Relaxed crystal structures

Pb15BiSe16 (Im-3m), relaxed in r2SCAN+rVV10:
{"group": "Im-3m", "cell": {"a": 12.274}, "sites": [["Pb", "6b", 0, 0.5, 0.5], ["Pb", "24h", 0, 0.2507, 0.2507], ["Bi", "2a", 0, 0, 0], ["Se", "8c", 0.25, 0.25, 0.25], ["Se", "12d", 0.25, 0, 0.5], ["Se", "12e", 0.2452, 0, 0]]}

BaPb15Se16 (Im-3m), relaxed in r2SCAN+rVV10:
{"group": "Im-3m", "cell": {"a": 12.344}, "sites": [["Ba", "2a", 0, 0, 0], ["Pb", "6b", 0, 0.5, 0.5], ["Pb", "24h", 0, 0.251, 0.251], ["Se", "8c", 0.25, 0.25, 0.25], ["Se", "12d", 0.25, 0, 0.5], ["Se", "12e", 0.2563, 0, 0]]}

KPb15Se16 (Im-3m), relaxed in r2SCAN+rVV10:
{"group": "Im-3m", "cell": {"a": 12.273}, "sites": [["K", "2a", 0, 0, 0], ["Pb", "6b", 0, 0.5, 0.5], ["Pb", "24h", 0, 0.2486, 0.2486], ["Se", "8c", 0.25, 0.25, 0.25], ["Se", "12d", 0.25, 0, 0.5], ["Se", "12e", 0.2556, 0, 0]]}

Pb15YbSe16 (Im-3m), no spin, relaxed in r2SCAN+rVV10:
{"group": "Im-3m", "cell": {"a": 12.25}, "sites": [["Yb", "2a", 0, 0, 0], ["Pb", "6b", 0, 0.5, 0.5], ["Pb", "24h", 0, 0.2494, 0.2494], ["Se", "8c", 0.25, 0.25, 0.25], ["Se", "12d", 0.25, 0, 0.5], ["Se", "12e", 0.2425, 0, 0]]}

Pb15AsSe16 (Im-3m), no spin, relaxed in r2SCAN+rVV10:
{"group": "Im-3m", "cell": {"a": 12.214}, "sites": [["Pb", "6b", 0, 0.5, 0.5], ["Pb", "24h", 0, 0.2493, 0.2493], ["As", "2a", 0, 0, 0], ["Se", "8c", 0.25, 0.25, 0.25], ["Se", "12d", 0.25, 0, 0.5], ["Se", "12e", 0.2347, 0, 0]]}

TlPb15Se16 (Im-3m), relaxed in r2SCAN+rVV10:
{"group": "Im-3m", "cell": {"a": 12.265}, "sites": [["Tl", "2a", 0, 0, 0], ["Pb", "6b", 0, 0.5, 0.5], ["Pb", "24h", 0, 0.2497, 0.2497], ["Se", "8c", 0.25, 0.25, 0.25], ["Se", "12d", 0.25, 0, 0.5], ["Se", "12e", 0.2523, 0, 0]]}

Pb15SbSe16 (Im-3m), relaxed in r2SCAN+rVV10:
{"group": "Im-3m", "cell": {"a": 12.256}, "sites": [["Pb", "6b", 0, 0.5, 0.5], ["Pb", "24h", 0, 0.2503, 0.2503], ["Sb", "2a", 0, 0, 0], ["Se", "8c", 0.25, 0.25, 0.25], ["Se", "12d", 0.25, 0, 0.5], ["Se", "12e", 0.2424, 0, 0]]}

CaPb15Se16 (Im-3m), relaxed in r2SCAN+rVV10:
{"group": "Im-3m", "cell": {"a": 12.259}, "sites": [["Ca", "2a", 0, 0, 0], ["Pb", "6b", 0, 0.5, 0.5], ["Pb", "24h", 0, 0.2495, 0.2495], ["Se", "8c", 0.25, 0.25, 0.25], ["Se", "12d", 0.25, 0, 0.5], ["Se", "12e", 0.2448, 0, 0]]}

SrPb15Se16 (Im-3m), relaxed in r2SCAN+rVV10:
{"group": "Im-3m", "cell": {"a": 12.298}, "sites": [["Sr", "2a", 0, 0, 0], ["Pb", "6b", 0, 0.5, 0.5], ["Pb", "24h", 0, 0.2502, 0.2502], ["Se", "8c", 0.25, 0.25, 0.25], ["Se", "12d", 0.25, 0, 0.5], ["Se", "12e", 0.2506, 0, 0]]}
